Relaxed point defects in Cu2HgSiSe3S (Cm)

Each is one defect in a periodic cell, named by the atoms that it adds and removes. Nearby atoms may have rearranged, and its site needn't be the most stable one. Unless it was free, the lattice is the bulk crystal's, which may come from another functional.

One S vacancy (Cu16Hg8S7Se24Si8), relaxed in HSE06:
63
Lattice="-8.0161 -8.0567 0.0157 -16.0321 0 0.0313 7.9036 0 -10.8837" pbc="T T T"
Cu -4.098 -5.948 -10.816
Cu 3.919 -2.11 -10.832
Cu -12.021 -5.998 -10.706
Cu -4.004 -2.06 -10.722
Se 4.389 -0.001 -9.652
Se -7.88 -4.086 -9.608
S -12.351 -4.023 -9.551
S -4.335 -4.035 -9.566
Se 0.136 -3.971 -9.623
S -0.287 -0.001 -9.573
Se -3.91 -0.001 -9.486
Hg -7.45 -0.001 -8.502
Si -2.022 -0.001 -8.283
Hg 1.992 -0.001 -8.262
Si -14.044 -4.071 -8.225
Si -6.028 -3.987 -8.24
Hg -2.125 -4.029 -8.161
Hg -10.141 -4.029 -8.145
Si -9.963 -0.001 -8.063
Se -14.099 -5.966 -6.98
Se -6.083 -2.092 -6.996
Se -10.048 -6.284 -6.782
Se -6.05 -5.805 -6.828
Se 1.967 -2.253 -6.844
Se -2.032 -1.774 -6.798
Se -2.089 -6.246 -6.693
Se -10.105 -1.812 -6.677
Cu -12.148 -6.213 -5.528
Cu -15.994 -5.902 -5.457
Cu -7.978 -2.156 -5.473
Cu -0.037 -2.153 -5.453
Cu -4.132 -1.845 -5.543
Cu -4.127 -6.132 -5.36
Cu -8.053 -5.904 -5.437
Cu -12.143 -1.926 -5.345
Se -3.767 -3.975 -4.264
Se 0.266 -0.001 -4.252
Se -11.783 -4.083 -4.249
Se -7.733 -0.001 -4.234
S -16.256 -4.037 -4.1
S -8.24 -4.021 -4.116
S -12.275 -0.001 -4.105
S -4.27 -0.001 -4.145
Si -1.949 -4.041 -2.855
Hg -2.002 -0.001 -2.875
Si -9.965 -4.017 -2.839
Hg -5.975 -4.017 -2.76
Hg -9.964 -0.001 -2.79
Si -5.944 -0.001 -2.808
Si 2.059 -0.001 -2.835
Hg -13.991 -4.041 -2.744
Se -5.871 -6.287 -1.356
Se -18.029 -5.818 -1.369
Se -10.027 -5.819 -1.405
Se -10.013 -2.239 -1.385
Se -2.011 -2.239 -1.421
Se -13.99 -6.283 -1.328
Se -13.887 -1.771 -1.341
Se -5.974 -1.774 -1.344
Cu -7.899 -5.643 -0.407
Cu -15.915 -2.415 -0.391
Cu -16.039 -6.178 0.011
Cu -8.023 -1.88 -0.004
